Relaxed structures from a DFT study of interstitial H near the interface of HfO2 on Si(001)

They can include metastable forms and reference structures, such as a clean host or a free molecule. Learned potentials proposed many of the starting structures, and made any amorphous part.

A periodic cell (H5Hf39O90Si104, net moment 1 μB), relaxed in r2SCAN:
238
Lattice="10.8885 0 0 0 10.8885 0 -0.3885 -0.5417 31.6355" pbc="T T T"
O 1.334 9.344 0.146
O 1.229 4.141 0.245
Si 7.64 8.358 0.375
Si 0.168 10.478 0.423
Si 5.35 10.676 0.426
Si 2.437 3.062 0.535
Si 0.016 5.177 0.639
Si 7.455 3.156 0.728
Si 5.851 4.958 0.722
Si 2.39 8.212 0.691
Si 1.257 1.308 1.682
Si 9.327 9.462 1.69
Si 6.538 1.312 1.827
Si 9.325 4.015 1.903
Si 3.992 4.098 1.925
Si 6.707 6.78 1.897
Si 3.93 9.481 1.89
Si 1.15 6.734 1.975
Si 8.017 -0.036 3.11
Si 10.741 2.597 3.143
Si 2.562 0.006 3.185
Si 5.293 8.108 3.235
Si 10.631 8.137 3.204
Si 5.229 2.641 3.278
Si 2.601 5.43 3.276
Si 8.071 5.454 3.289
Si 9.365 1.292 4.538
Si 1.203 4.005 4.537
Si 1.163 9.51 4.526
Si 6.675 9.503 4.536
Si 3.887 1.306 4.636
Si 6.644 4.047 4.572
Si 3.923 6.79 4.634
Si 9.392 6.789 4.662
Si 5.301 -0.053 5.927
Si 10.705 -0.047 5.928
Si 8.019 2.675 5.91
Si 10.771 5.388 5.936
Si 2.529 8.157 5.926
Si 2.536 2.683 5.962
Si 5.284 5.401 5.956
Si 7.997 8.155 5.952
Si 1.17 1.319 7.299
Si 6.653 1.319 7.297
Si 3.914 4.044 7.323
Si 9.38 4.039 7.275
Si 1.214 6.763 7.317
Si 6.644 6.783 7.3
Si 3.919 9.49 7.284
Si 9.36 9.494 7.325
Si 2.558 -0.035 8.626
Si 8.027 5.418 8.62
Si 7.999 -0.035 8.683
Si 5.287 2.675 8.664
Si 10.72 2.691 8.656
Si 2.569 5.411 8.694
Si 5.263 8.123 8.651
Si 10.721 8.119 8.668
Si 3.893 1.312 10.015
Si 9.368 1.343 10.026
Si 1.188 4.038 10.044
Si 6.668 4.075 9.983
Si 9.365 6.746 10.033
Si 1.221 9.492 10
Si 6.607 9.483 10.03
Si 3.943 6.768 10.051
Si -0.124 -0.016 11.341
Si 5.231 -0.043 11.383
Si 2.552 2.667 11.396
Si 8.023 2.743 11.351
Si 5.315 5.388 11.382
Si 10.735 5.405 11.411
Si 2.57 8.141 11.374
Si 7.955 8.081 11.361
Si 6.58 1.424 12.632
Si 9.361 9.487 12.591
Si 3.949 4.019 12.73
Si 1.258 6.756 12.742
Si 1.201 1.316 12.797
Si 9.375 4.054 12.799
Si 6.634 6.721 12.809
Si 3.888 9.48 12.798
Si 7.992 0.04 13.79
Si 10.698 8.142 13.943
Si 5.272 2.684 14.133
Si 2.663 5.399 14.092
Si 5.228 8.074 14.138
Si 2.546 -0.034 14.193
Si -0.115 2.72 14.168
Si 8.005 5.365 14.202
Si 6.683 9.598 15.142
Si 9.236 1.316 15.288
Si 9.481 6.767 15.398
Si 1.117 9.417 15.422
Si 1.323 4.091 15.523
Si 3.965 1.297 15.578
Si 6.599 4.013 15.601
Si 3.933 6.711 15.639
Si 8.125 8.346 16.402
Si 10.326 10.603 16.533
Si 1.991 7.617 16.639
Si 5.564 -0.017 16.741
Si 0.347 5.875 16.695
Si 7.685 2.283 16.77
Si 2.923 2.968 16.895
Si 5.155 5.194 17.094
O 9.177 9.492 17.203
O 6.645 1.099 17.345
O 7.008 7.646 17.328
O 4.049 4.01 17.621
O 10.585 0.437 18.012
H 8.389 2.83 17.96
H 2.178 8.059 18.042
O 5.02 9.886 17.979
O -0.025 5.43 18.217
O 2.371 2.353 18.328
O 5.754 5.756 18.531
Hf 5.973 8.006 18.987
Hf 9.206 10.244 19.278
Hf 0.974 1.402 19.433
O 7.692 9 19.411
O 1.665 10.306 19.543
O 3.907 7.901 19.579
Hf 3.675 10.005 19.689
O 10.572 2.858 19.804
O 8.061 0.906 19.894
O 4.296 1.077 19.943
Hf 10.105 4.881 19.938
O 8.568 6.174 19.855
O 5.943 3.019 20.036
Hf 3.902 3.182 20.126
O 10.094 8.764 20.291
Hf 6.802 4.978 20.405
O 2.455 4.579 20.468
O 8.476 3.791 20.61
O 5.463 9.764 20.645
O 6.495 7.146 20.734
O 10.468 0.396 20.769
Hf 6.218 0.936 20.771
O 4.793 5.079 21.027
O 2.045 1.983 21.073
Hf 3.332 6.636 21.114
Hf 8.357 7.86 21.151
Hf 9.188 2.039 21.346
Hf 0.841 9.596 21.441
O 0.322 5.292 21.54
O 1.506 7.662 21.566
O 2.932 10.091 21.639
O 7.604 9.892 21.894
O 7.301 1.967 22.194
O 4.004 2.91 22.206
Hf 1.645 3.831 22.242
O 4.4 7.678 22.334
O 9.132 6.374 22.434
O 6.878 4.943 22.48
O -0.263 2.842 22.589
O 5.226 0.511 22.657
Hf 3.189 0.902 22.718
Hf 5.678 9.131 22.736
O 3.031 5.448 22.923
O 10.187 8.763 22.852
Hf 0.16 6.798 22.987
O 1.042 -0.194 23.235
Hf 4.99 4.538 23.181
O 7.39 7.961 23.251
O 9.207 0.748 23.384
O 2.009 2.285 23.685
Hf 8.591 9.734 23.712
Hf 0.157 1.423 24.029
Hf 7.819 6.003 23.996
Hf 6.775 1.495 24.098
O 0.879 5.1 24.065
O 1.656 7.793 24.343
O 5.898 3.236 24.41
O 6.664 10.37 24.42
O 3.274 -0.19 24.512
O 5.703 5.993 24.509
O 4.953 8.609 24.757
Hf 2.662 6.065 24.938
O 9.964 6.717 24.854
O 3.599 4.245 25.121
H 1.492 3.077 25.173
O 8.602 4.426 25.186
Hf 1.643 9.608 25.295
O 0.596 3.001 25.57
O 5.186 1.327 25.656
O 8.042 1.537 25.741
O 8.836 9.63 25.715
O 0.67 0.468 25.776
Hf 10.548 4.926 25.782
O 7.672 7.03 25.83
Hf 4.762 10.281 25.908
Hf 5.704 7.279 26.091
Hf 4.468 3.035 26.391
O 1.452 5.766 26.542
O 3.714 6.854 26.499
Hf 9.402 7.81 26.581
O 0.327 8.774 26.726
Hf 7.878 3.284 26.844
O 3.028 9.513 26.8
O 6.033 4.204 26.884
O 6.232 9.202 27.053
Hf 8.022 -0.13 27.329
O 9.891 3.378 27.252
Hf 0.557 1.793 27.448
O 2.578 2.668 27.369
O 9.918 6.018 27.512
O 9.837 0.509 27.89
O 4.507 0.3 27.974
O 7.124 1.698 28.012
O 6.174 6.732 28.109
Hf 2.439 6.705 28.153
O 8.906 8.914 28.237
O 1.445 0.231 28.572
O 4.806 2.959 28.748
O 7.931 4.299 28.726
O 3.762 5.281 28.671
Hf -0.075 9.718 28.732
Hf 5.939 4.888 28.888
Hf 3.139 9.934 28.861
Hf 10.151 4.623 29.012
O 1.632 8.477 29.002
O 0.571 2.976 29.112
O 1.275 5.363 29.144
O 6.943 -0.453 29.195
Hf 2.582 3.631 29.162
O 4.326 8.353 29.167
Hf 6.338 8.469 29.197
Hf 5.664 1.162 29.293
O 7.484 7.338 30.472
O 10.215 10.261 30.538
O 4.407 -0.102 30.616
O 2.826 2.421 30.731
O 5.427 4.85 30.789
H 7.244 2.283 30.869
O 9.842 5.129 30.884
H 2.651 6.998 31.16
O 6.064 8.978 31.536

A periodic cell (H5Hf39O90Si104, charge -1), relaxed in r2SCAN:
238
Lattice="10.8885 0 0 0 10.8885 0 -0.3885 -0.5417 31.6355" pbc="T T T"
O 6.471 9.524 0.013
O 1.364 9.357 0.169
O 1.168 4.12 0.315
Si 7.645 8.366 0.408
Si 0.167 10.462 0.394
Si 5.357 10.68 0.45
Si 2.372 3.036 0.575
Si 10.854 5.185 0.628
Si 7.449 3.205 0.713
Si 5.835 5.027 0.723
Si 2.411 8.213 0.696
Si 1.212 1.294 1.706
Si 9.335 9.473 1.699
Si 6.54 1.351 1.819
Si 9.292 4.04 1.93
Si 3.974 4.112 1.9
Si 6.716 6.796 1.949
Si 3.929 9.491 1.91
Si 1.134 6.743 1.952
Si 8.018 -0.006 3.097
Si 10.714 2.609 3.149
Si 2.547 0.009 3.192
Si 10.638 8.151 3.201
Si 5.225 2.672 3.262
Si 2.589 5.444 3.256
Si 8.066 5.47 3.328
Si 5.289 8.126 3.254
Si 9.35 1.307 4.544
Si 1.196 4.019 4.522
Si 1.159 9.517 4.53
Si 6.677 9.53 4.527
Si 3.884 1.328 4.615
Si 6.629 4.06 4.579
Si 3.908 6.8 4.625
Si 9.4 6.811 4.666
Si 5.298 -0.03 5.913
Si 10.7 -0.035 5.922
Si 2.532 2.701 5.944
Si 8.004 2.688 5.911
Si 10.773 5.401 5.931
Si 2.523 8.166 5.926
Si 7.996 8.178 5.943
Si 5.27 5.415 5.952
Si 1.169 1.335 7.279
Si 6.643 1.333 7.293
Si 3.904 4.055 7.312
Si 9.375 4.054 7.262
Si 1.211 6.774 7.312
Si 6.638 6.801 7.28
Si 3.918 9.507 7.265
Si 9.356 9.508 7.317
Si 2.557 -0.018 8.61
Si 10.719 2.704 8.639
Si 8.019 5.433 8.604
Si 5.262 8.141 8.635
Si 7.994 -0.023 8.675
Si 5.279 2.69 8.657
Si 2.565 5.42 8.687
Si 10.716 8.132 8.66
Si 3.89 1.324 10.002
Si 9.37 1.356 10.006
Si 1.184 4.045 10.03
Si 6.665 4.088 9.966
Si 3.944 6.782 10.031
Si 9.357 6.758 10.017
Si 1.22 9.507 9.978
Si 6.605 9.493 10.016
Si -0.123 -0.003 11.328
Si 8.025 2.755 11.333
Si 5.231 -0.033 11.373
Si 2.548 2.679 11.388
Si 5.314 5.404 11.369
Si 10.725 5.412 11.396
Si 7.95 8.092 11.355
Si 2.569 8.157 11.354
Si 6.59 1.433 12.613
Si 9.361 9.5 12.576
Si 3.945 4.038 12.713
Si 1.246 6.776 12.709
Si 1.2 1.326 12.785
Si 9.369 4.061 12.784
Si 6.629 6.733 12.801
Si 3.887 9.487 12.78
Si 7.995 0.052 13.798
Si 10.696 8.152 13.944
Si 5.283 2.701 14.118
Si 2.651 5.423 14.077
Si 5.224 8.089 14.133
Si 2.549 -0.029 14.182
Si -0.121 2.728 14.157
Si 8.003 5.372 14.195
Si 6.691 9.599 15.138
Si 9.25 1.321 15.294
Si 9.475 6.769 15.395
Si 1.126 9.419 15.418
Si 3.976 1.306 15.542
Si 1.319 4.099 15.493
Si 6.603 4.028 15.596
Si 3.926 6.726 15.625
Si 8.114 8.339 16.419
Si 10.329 10.591 16.547
Si 1.989 7.62 16.648
Si 5.563 -0.01 16.737
Si 0.344 5.868 16.701
Si 7.694 2.301 16.779
Si 2.917 2.961 16.856
Si 5.145 5.208 17.092
O 9.182 9.476 17.176
O 6.646 1.116 17.305
O 6.969 7.64 17.292
O 4.037 4.011 17.537
O 5.013 9.894 17.936
O 10.591 0.408 18.003
H 8.391 2.847 17.968
H 2.17 8.047 18.052
O 2.334 2.306 18.224
O -0.015 5.423 18.204
O 5.72 5.765 18.515
Hf 5.983 7.994 19.019
Hf 9.228 10.235 19.304
Hf 0.997 1.411 19.438
O 7.723 8.975 19.367
O 3.923 7.923 19.545
O 1.693 10.31 19.517
O 10.547 2.832 19.674
Hf 3.692 10.029 19.696
O 8.571 6.123 19.81
O 8.086 0.912 19.866
O 4.369 1.086 19.869
Hf 10.113 4.84 19.95
O 6.003 3.035 20.029
Hf 3.965 3.192 20.183
O 10.115 8.751 20.303
O 2.513 4.593 20.415
Hf 6.862 4.957 20.472
O 5.514 9.751 20.611
O 10.493 0.375 20.744
O 8.531 3.773 20.716
O 6.531 7.129 20.726
Hf 6.255 0.919 20.767
O 2.137 1.988 21.005
O 4.834 5.091 21.041
Hf 3.338 6.663 21.115
Hf 8.386 7.871 21.167
Hf 9.232 1.983 21.396
O 0.37 5.3 21.487
Hf 0.866 9.621 21.49
O 1.532 7.675 21.553
O 2.963 10.083 21.618
O 7.694 9.903 21.844
O 7.316 1.935 22.197
O 4.029 2.935 22.209
Hf 1.71 3.838 22.226
O 4.449 7.699 22.305
O -0.08 2.773 22.369
O 9.142 6.362 22.38
O 6.907 4.944 22.519
O 5.219 0.489 22.629
Hf 3.159 0.879 22.745
Hf 5.734 9.143 22.738
O 3.023 5.519 22.884
O 10.223 8.756 22.861
Hf 0.158 6.765 22.96
O 1.087 -0.13 23.218
Hf 4.989 4.6 23.188
O 7.432 7.982 23.209
O 9.275 0.823 23.39
O 2.076 2.331 23.679
Hf 8.679 9.821 23.712
O 0.866 5.034 24.002
Hf 7.846 6.053 24.033
Hf 6.779 1.492 24.107
Hf 0.203 1.737 24.193
O 1.606 7.785 24.314
O 5.826 3.216 24.391
H 9.842 3.209 24.445
O 6.729 10.362 24.352
O 3.282 -0.218 24.507
O 5.754 5.994 24.539
O 4.984 8.617 24.746
O 9.923 6.589 24.802
Hf 2.559 6.057 24.932
O 3.626 4.333 24.974
Hf 1.613 9.646 25.223
O 8.341 4.555 25.417
O 5.168 1.27 25.59
Hf 10.472 4.636 25.683
O 8.898 9.617 25.699
O 0.631 0.421 25.762
O 7.966 1.503 25.778
O 0.754 2.937 25.797
O 7.655 7.175 25.795
Hf 4.753 10.254 25.925
Hf 5.683 7.267 26.099
Hf 4.353 3.001 26.161
O 1.373 5.683 26.51
O 3.655 6.837 26.475
Hf 9.458 7.718 26.535
O 0.36 8.716 26.72
O 3.024 9.517 26.778
Hf 7.77 3.251 26.914
O 5.814 4 27.018
O 6.233 9.203 27.052
Hf 8.034 -0.178 27.327
O 9.777 3.281 27.311
Hf 0.556 1.765 27.438
O 2.764 2.624 27.463
O 9.889 5.945 27.506
O 9.848 0.449 27.89
O 4.514 0.307 27.987
O 7.122 1.622 28.069
Hf 2.33 6.609 28.095
O 6.157 6.674 28.08
O 8.922 8.833 28.199
O 1.459 0.168 28.573
O 3.717 5.248 28.678
Hf -0.059 9.662 28.679
O 7.833 4.283 28.763
Hf 3.155 9.886 28.82
Hf 10.128 4.585 28.973
Hf 5.851 4.847 28.966
O 1.666 8.404 28.988
O 0.597 2.959 29.082
Hf 2.613 3.572 29.212
O 1.242 5.318 29.187
O 4.427 8.408 29.233
Hf 6.41 8.422 29.16
O 6.994 10.361 29.241
Hf 5.672 1.112 29.337
O 4.881 2.951 29.303
O 7.522 7.351 30.523
O 10.216 10.202 30.515
O 4.411 -0.104 30.671
O 2.7 2.317 30.782
H 7.376 2.311 30.905
O 5.392 5.129 30.878
O 9.793 5.088 30.872
H 2.691 6.997 31.186

A periodic cell (H5Hf39O90Si104, charge -1), relaxed in r2SCAN:
238
Lattice="10.8885 0 0 0 10.8885 0 -0.3885 -0.5417 31.6355" pbc="T T T"
O 1.305 9.356 0.17
O 1.187 4.152 0.295
Si 7.631 8.389 0.376
Si 0.145 10.5 0.395
Si 5.349 10.715 0.418
Si 2.408 3.083 0.539
Si 7.45 3.177 0.733
Si 5.834 4.973 0.713
Si 10.867 5.197 0.665
Si 2.374 8.229 0.682
Si 1.234 1.321 1.676
Si 9.318 9.485 1.689
Si 6.528 1.34 1.837
Si 9.299 4.027 1.929
Si 3.977 4.113 1.925
Si 6.695 6.796 1.889
Si 3.917 9.506 1.871
Si 1.139 6.754 1.977
Si 8.005 -0.016 3.105
Si 10.725 2.606 3.144
Si 2.543 0.018 3.171
Si 5.275 8.126 3.216
Si 10.62 8.16 3.198
Si 5.215 2.661 3.279
Si 2.588 5.447 3.272
Si 8.045 5.474 3.293
Si 9.349 1.305 4.535
Si 1.189 4.019 4.526
Si 1.151 9.527 4.517
Si 6.659 9.517 4.519
Si 3.87 1.317 4.621
Si 6.624 4.065 4.571
Si 3.911 6.81 4.621
Si 9.378 6.808 4.65
Si 5.286 -0.041 5.912
Si 10.692 -0.035 5.92
Si 2.522 2.696 5.947
Si 8.001 2.689 5.902
Si 5.265 5.418 5.949
Si 10.754 5.402 5.923
Si 2.514 8.172 5.916
Si 7.98 8.171 5.939
Si 1.158 1.333 7.283
Si 6.636 1.331 7.282
Si 3.896 4.056 7.308
Si 9.365 4.053 7.262
Si 1.199 6.775 7.301
Si 6.629 6.797 7.285
Si 3.905 9.504 7.269
Si 9.345 9.505 7.31
Si 2.545 -0.021 8.613
Si 10.707 2.703 8.642
Si 8.009 5.429 8.607
Si 5.249 8.137 8.638
Si 7.984 -0.026 8.67
Si 5.271 2.687 8.651
Si 2.552 5.42 8.681
Si 10.705 8.13 8.656
Si 3.88 1.323 10.002
Si 9.357 1.352 10.007
Si 1.174 4.045 10.03
Si 6.654 4.083 9.968
Si 3.929 6.777 10.032
Si 9.348 6.756 10.017
Si 1.207 9.502 9.98
Si 6.595 9.491 10.015
Si -0.137 -0.008 11.33
Si 8.011 2.75 11.337
Si 5.22 -0.035 11.373
Si 2.537 2.677 11.389
Si 5.301 5.398 11.37
Si 10.713 5.41 11.399
Si 7.939 8.089 11.356
Si 2.555 8.151 11.358
Si 6.577 1.427 12.62
Si 9.348 9.495 12.581
Si 3.933 4.033 12.718
Si 1.234 6.771 12.717
Si 1.186 1.323 12.786
Si 9.356 4.058 12.787
Si 6.618 6.728 12.802
Si 3.876 9.484 12.78
Si 7.981 0.044 13.805
Si 10.682 8.147 13.953
Si 5.27 2.696 14.126
Si 2.64 5.416 14.084
Si 5.213 8.085 14.135
Si 2.537 -0.033 14.182
Si -0.137 2.725 14.16
Si 7.989 5.368 14.202
Si 6.677 9.591 15.148
Si 9.233 1.319 15.3
Si 9.461 6.765 15.406
Si 1.115 9.418 15.422
Si 3.959 1.3 15.547
Si 1.304 4.091 15.499
Si 6.588 4.024 15.606
Si 3.916 6.723 15.628
Si 8.101 8.335 16.434
Si 10.322 10.598 16.553
Si 5.54 -0.02 16.743
Si 0.335 5.864 16.707
Si 1.98 7.619 16.652
Si 7.674 2.291 16.788
Si 2.898 2.952 16.868
Si 5.126 5.203 17.101
O 9.177 9.476 17.182
O 6.624 1.106 17.31
O 6.963 7.641 17.318
O 4.01 4.016 17.527
O 4.984 9.884 17.941
O 10.587 0.415 18.01
H 8.376 2.831 17.977
H 2.171 8.044 18.057
O 2.317 2.286 18.231
O -0.016 5.414 18.212
O 5.702 5.757 18.526
Hf 5.963 7.986 19.046
Hf 9.23 10.215 19.3
O 7.715 8.973 19.389
Hf 1.001 1.395 19.463
O 1.668 10.284 19.527
O 3.897 7.874 19.579
O 10.576 2.835 19.747
Hf 3.669 9.988 19.704
O 8.084 0.885 19.85
O 8.577 6.142 19.836
O 4.349 1.048 19.907
O 5.987 3.016 20.017
Hf 10.116 4.855 19.964
Hf 3.971 3.153 20.263
O 10.113 8.732 20.297
O 2.502 4.542 20.484
Hf 6.838 4.944 20.467
O 8.515 3.767 20.645
O 5.489 9.695 20.599
O 6.521 7.115 20.738
O 10.484 0.37 20.768
Hf 6.255 0.847 20.767
O 2.103 1.964 21.061
O 4.825 5.047 21.087
Hf 3.329 6.598 21.165
Hf 8.388 7.838 21.172
Hf 9.203 1.998 21.361
O 0.366 5.294 21.508
O 1.53 7.655 21.549
Hf 0.864 9.58 21.471
O 2.961 10.075 21.625
O 7.607 9.91 21.877
O 7.308 1.922 22.15
O 4.077 2.856 22.267
Hf 1.649 3.816 22.281
O 4.436 7.65 22.324
O 9.164 6.365 22.405
O -0.223 2.806 22.511
O 6.94 4.954 22.49
O 5.243 0.444 22.628
Hf 3.193 0.86 22.772
O 10.189 8.762 22.841
Hf 5.699 9.101 22.758
O 3.006 5.42 22.97
Hf 0.192 6.789 23
O 1.097 -0.249 23.242
O 7.43 7.967 23.23
Hf 5.047 4.539 23.252
O 9.195 0.762 23.391
O 2.025 2.278 23.684
Hf 8.615 9.735 23.721
O 0.763 5.047 24.013
Hf 7.899 6.004 24.045
Hf 0.189 1.47 24.07
Hf 6.817 1.48 24.076
O 1.648 7.723 24.31
O 6.096 3.254 24.362
O 6.654 10.343 24.44
O 3.318 -0.266 24.496
O 5.817 5.981 24.513
O 4.975 8.565 24.75
O 9.934 6.696 24.837
O 3.791 4.212 25.059
Hf 2.516 5.834 25.069
O 8.606 4.44 25.239
Hf 1.669 9.541 25.26
O 0.061 2.8 25.502
O 5.139 1.341 25.553
O 8.839 9.619 25.703
O 0.817 0.44 25.764
O 8 1.504 25.765
Hf -0.272 4.852 25.836
O 7.679 7.084 25.852
Hf 4.816 10.261 25.87
H 1.658 4.369 26.018
Hf 5.685 7.225 26.084
Hf 4.404 2.962 26.424
O 3.722 6.679 26.492
O 1.186 6.394 26.583
Hf 9.465 7.765 26.579
O 0.29 8.915 26.73
Hf 7.847 3.288 26.827
O 3.081 9.416 26.781
O 5.974 4.15 26.894
O 6.223 9.182 27.059
Hf 8.028 -0.15 27.308
Hf 0.485 1.836 27.318
O 2.543 2.628 27.347
O 9.811 3.407 27.392
O 9.794 5.986 27.57
O 9.832 0.523 27.848
O 4.51 0.319 27.909
O 7.116 1.682 28.014
Hf 2.376 6.744 28.135
O 6.139 6.707 28.11
O 8.908 8.914 28.219
O 1.456 0.235 28.549
O 3.686 5.246 28.67
Hf -0.068 9.758 28.682
O 4.755 2.927 28.776
O 7.826 4.279 28.773
Hf 3.123 9.944 28.774
Hf 5.863 4.86 28.869
Hf 10.09 4.629 29.042
O 1.626 8.499 29.017
O 0.551 2.966 29.099
Hf 2.513 3.608 29.133
O 1.214 5.361 29.099
Hf 6.349 8.459 29.149
O 6.936 -0.47 29.198
O 4.357 8.416 29.229
Hf 5.659 1.148 29.256
O 7.484 7.368 30.492
O 10.194 10.291 30.53
O 4.426 -0.037 30.639
O 2.793 2.448 30.756
O 5.372 4.868 30.8
H 7.29 2.291 30.898
O 9.782 5.154 30.943
H 2.63 7.003 31.162
O 6.073 9.016 31.606

A periodic cell (H5Hf39O90Si104, charge -1), relaxed in r2SCAN:
238
Lattice="10.8885 0 0 0 10.8885 0 -0.3885 -0.5417 31.6355" pbc="T T T"
O 1.313 9.343 0.145
O 1.241 4.203 0.201
Si 7.621 8.35 0.385
Si 0.136 10.464 0.42
Si 5.33 10.668 0.431
Si 2.373 3.047 0.591
Si 7.416 3.164 0.739
Si 5.812 4.973 0.738
Si 10.864 5.178 0.652
Si 2.366 8.21 0.699
Si 1.196 1.3 1.709
Si 9.304 9.453 1.701
Si 6.511 1.308 1.833
Si 9.306 3.997 1.921
Si 3.96 4.092 1.939
Si 6.688 6.78 1.917
Si 3.906 9.478 1.895
Si 1.118 6.735 1.981
Si 7.998 -0.036 3.113
Si 2.538 0.007 3.189
Si 10.699 2.583 3.175
Si 5.268 8.107 3.244
Si 10.609 8.137 3.215
Si 5.207 2.638 3.285
Si 2.572 5.432 3.281
Si 8.056 5.452 3.297
Si 1.18 4.001 4.548
Si 1.145 9.509 4.535
Si 6.655 9.502 4.541
Si 3.865 1.302 4.646
Si 9.335 1.278 4.566
Si 6.626 4.043 4.578
Si 3.9 6.786 4.644
Si 9.375 6.785 4.675
Si 5.281 -0.053 5.931
Si 10.687 -0.052 5.941
Si 7.998 2.669 5.922
Si 10.753 5.387 5.944
Si 2.513 8.152 5.933
Si 2.519 2.679 5.968
Si 5.265 5.4 5.959
Si 7.98 8.152 5.955
Si 1.155 1.314 7.307
Si 6.633 1.314 7.306
Si 3.9 4.04 7.327
Si 9.366 4.033 7.283
Si 1.201 6.759 7.324
Si 6.629 6.779 7.304
Si 3.906 9.485 7.289
Si 9.345 9.486 7.334
Si 2.549 -0.038 8.628
Si 8.016 5.417 8.62
Si 7.986 -0.038 8.684
Si 5.271 2.671 8.668
Si 10.705 2.686 8.659
Si 2.56 5.409 8.695
Si 5.252 8.118 8.652
Si 10.709 8.112 8.673
Si 3.882 1.306 10.02
Si 9.357 1.337 10.03
Si 1.179 4.034 10.044
Si 6.659 4.072 9.983
Si 9.357 6.74 10.04
Si 1.212 9.486 10.003
Si 6.599 9.478 10.032
Si 3.936 6.763 10.055
Si -0.134 -0.02 11.339
Si 8.015 2.741 11.349
Si 5.225 -0.046 11.38
Si 2.543 2.663 11.395
Si 5.31 5.384 11.381
Si 10.731 5.402 11.411
Si 2.565 8.134 11.373
Si 7.95 8.077 11.359
Si 6.575 1.419 12.629
Si 9.357 9.482 12.593
Si 3.947 4.008 12.727
Si 1.261 6.745 12.744
Si 1.193 1.312 12.796
Si 9.374 4.048 12.798
Si 6.635 6.715 12.807
Si 3.887 9.475 12.795
Si 7.993 0.043 13.78
Si 10.698 8.133 13.928
Si 5.266 2.671 14.124
Si 2.667 5.389 14.083
Si 5.233 8.071 14.131
Si 2.543 -0.037 14.18
Si -0.118 2.716 14.168
Si 8.007 5.361 14.194
Si 6.689 9.601 15.135
Si 9.231 1.311 15.291
Si 9.491 6.76 15.389
Si 1.115 9.413 15.403
Si 1.329 4.088 15.521
Si 3.96 1.286 15.574
Si 6.598 4 15.583
Si 3.94 6.702 15.625
Si 8.144 8.348 16.376
Si 10.337 10.599 16.516
Si 2.002 7.62 16.615
Si 5.563 -0.024 16.727
Si 0.364 5.88 16.679
Si 7.674 2.276 16.762
Si 2.929 2.964 16.886
Si 5.161 5.182 17.062
O 9.198 9.483 17.2
O 7.035 7.643 17.313
O 6.628 1.099 17.351
O 4.058 4.003 17.618
O 10.621 0.418 18.006
H 8.375 2.834 17.95
H 2.205 8.08 18.012
O 5.025 9.868 17.971
O -0.006 5.436 18.208
O 2.392 2.352 18.334
O 5.777 5.747 18.496
Hf 5.983 8.008 18.947
Hf 9.244 10.216 19.271
Hf 0.996 1.385 19.424
O 7.711 8.994 19.4
O 3.91 7.878 19.59
O 1.68 10.292 19.566
Hf 3.687 9.988 19.683
O 10.61 2.855 19.791
O 8.592 6.169 19.843
O 8.101 0.887 19.855
O 4.309 1.062 19.924
Hf 10.134 4.879 19.923
O 5.962 3.008 20.001
Hf 3.921 3.169 20.098
Hf 6.826 4.978 20.331
O 10.102 8.755 20.35
O 2.477 4.577 20.476
O 8.5 3.782 20.573
O 5.485 9.747 20.63
Hf 6.25 0.921 20.723
O 6.499 7.135 20.68
O 10.491 0.387 20.771
O 4.818 5.067 20.986
O 2.063 1.97 21.079
Hf 3.354 6.628 21.122
Hf 8.341 7.846 21.135
Hf 9.222 2.03 21.32
O 0.339 5.297 21.538
Hf 0.87 9.605 21.485
O 1.538 7.659 21.615
O 2.975 10.076 21.644
O 7.624 9.905 21.899
O 7.34 1.941 22.126
O 4.05 2.893 22.179
Hf 1.654 3.82 22.225
O 4.442 7.645 22.332
O 6.925 5.037 22.409
O 9.153 6.404 22.427
O 5.256 0.511 22.625
O -0.222 2.825 22.558
Hf 3.214 0.908 22.703
Hf 5.685 9.141 22.726
O 10.25 8.786 22.942
O 3.087 5.359 22.99
Hf 0.168 6.782 23.008
Hf 5.094 4.518 23.105
O 1.1 -0.167 23.244
O 7.38 7.964 23.228
O 9.21 0.783 23.441
O 2.077 2.332 23.721
Hf 8.624 9.758 23.706
Hf 6.811 1.496 24.038
Hf 7.83 6.03 23.992
Hf 0.204 1.509 24.094
O 0.869 5.056 24.066
O 6.1 3.275 24.247
O 1.691 7.704 24.392
O 6.632 10.355 24.427
O 3.305 -0.208 24.48
O 5.633 5.933 24.534
O 4.93 8.587 24.746
H 2.867 3.309 24.783
O 9.919 6.662 24.839
Hf 2.628 5.982 24.959
O 8.517 4.44 25.198
O 3.477 3.929 25.284
Hf 1.665 9.603 25.273
O 5.158 1.388 25.587
O 0.272 2.878 25.574
O 8.813 9.626 25.706
O 0.715 0.417 25.803
O 7.976 1.517 25.764
Hf 10.487 4.816 25.78
O 7.613 7.06 25.81
Hf 4.814 10.3 25.84
Hf 5.641 7.256 26.084
O 1.38 5.677 26.548
O 3.652 6.772 26.52
Hf 9.387 7.792 26.557
O 0.326 8.723 26.705
Hf 4.334 2.719 26.818
Hf 7.716 3.289 26.795
O 3.073 9.537 26.771
O 5.803 4.098 26.912
O 6.195 9.231 27.052
Hf 7.969 -0.131 27.303
O 9.694 3.383 27.331
Hf 0.4 1.827 27.405
O 9.829 6.001 27.492
O 2.396 2.67 27.557
O 4.432 0.52 27.934
O 9.774 0.484 27.883
O 7.031 1.697 28.005
Hf 2.286 6.645 28.146
O 6.074 6.727 28.099
O 8.866 8.889 28.213
O 1.387 0.217 28.554
O 7.756 4.338 28.71
Hf -0.098 9.711 28.718
O 3.573 5.235 28.756
Hf 3.115 9.967 28.793
O 4.761 2.94 28.92
Hf 5.784 4.895 28.905
Hf 9.929 4.639 29.024
O 1.638 8.481 28.975
O 6.915 -0.451 29.2
O 0.352 2.984 29.151
O 1.07 5.403 29.188
O 4.36 8.468 29.194
Hf 6.348 8.464 29.195
Hf 2.289 3.652 29.333
Hf 5.67 1.154 29.398
O 7.477 7.335 30.48
O 10.184 10.23 30.528
O 4.398 -0.081 30.626
O 2.711 2.342 30.769
O 5.375 4.924 30.82
H 7.206 2.285 30.868
O 9.719 5.102 30.93
H 2.623 6.996 31.165
O 6.055 8.978 31.538
